Relaxed structures: I4/mmm SnF4(001) on Fm-3m HgF2(100)

1 cell of SnF4(001) on 1 of HgF2(100), with [010] along [011]; the film is strained by −3.6% and −3.6% in the plane and +0.3% along its normal. The learned potential PET-MAD placed the film on the substrate, for up to three pairs of terminations. DFT then relaxed up to 6 Å on each side of the interface, with the rest of the substrate held and the rest of the film rigid, and the same atoms of each slab alone.

The interface (36 F, 8 Hg and 5 Sn atoms), relaxed in r2SCAN+rVV10:
49
Lattice="3.9174 0 0 0 3.9174 0 0 0 56" pbc="T T F"
F 1.94 0.51 7.269
Hg 1.951 2.237 8.396
F 3.91 1.932 9.82
F 1.953 3.822 9.868
Hg 3.916 3.913 11.221
F 1.959 0 12.603
F 0 1.959 12.603
Hg 1.959 1.959 13.988
F 1.959 0 15.373
F 0 1.959 15.373
Hg 0 0 16.758
F 1.959 0 18.143
F 0 1.959 18.143
Hg 1.959 1.959 19.528
F 1.959 0 20.913
F 0 1.959 20.913
Hg 0 0 22.298
F 1.958 0.01 23.649
F 3.916 1.955 23.702
Hg 1.956 2.003 25.053
F 1.956 0.087 26.369
F 3.913 2.095 26.494
Hg 3.914 3.758 27.831
F 3.914 1.344 29.234
F 1.955 3.218 29.424
F 1.954 1.245 31.33
Sn 1.954 3.201 31.326
F 3.912 3.215 31.295
F 1.954 3.209 33.225
F 3.912 1.265 33.303
F 1.953 1.269 35.203
Sn 3.912 1.269 35.203
F 3.91 3.227 35.201
F 3.91 1.268 37.113
F 1.955 3.227 37.108
F 1.951 1.269 39.016
Sn 1.954 3.227 39.018
F 3.912 3.228 39.018
F 3.913 1.268 40.923
F 1.951 3.227 40.928
F 1.953 1.269 42.833
Sn 3.912 1.269 42.834
F 3.91 3.227 42.832
F 3.911 1.27 44.735
F 1.946 3.228 44.844
Sn 1.943 3.221 46.744
F 1.963 1.264 46.765
F 3.901 3.23 46.763
F 1.927 3.221 48.627

The strained slab of I4/mmm SnF4(001) alone (20 F and 5 Sn atoms), relaxed in r2SCAN+rVV10:
25
Lattice="3.9174 0 0 0 3.9174 0 0 0 33.6" pbc="T T F"
F 1.942 3.243 7.238
F 1.948 1.285 9.087
Sn 1.942 3.243 9.116
F 3.901 3.247 9.088
F 1.944 3.244 11.015
F 3.906 1.287 11.085
F 1.95 1.289 12.985
Sn 3.909 1.289 12.985
F 3.907 3.247 12.983
F 3.907 1.288 14.895
F 1.952 3.247 14.89
F 1.948 1.289 16.799
Sn 1.95 3.248 16.8
F 3.909 3.248 16.8
F 3.91 1.289 18.705
F 1.948 3.247 18.711
F 1.95 1.289 20.616
Sn 3.909 1.289 20.616
F 3.907 3.247 20.614
F 3.908 1.29 22.517
F 1.943 3.248 22.626
F 1.96 1.284 24.547
Sn 1.94 3.241 24.526
F 3.898 3.25 24.545
F 1.924 3.241 26.409
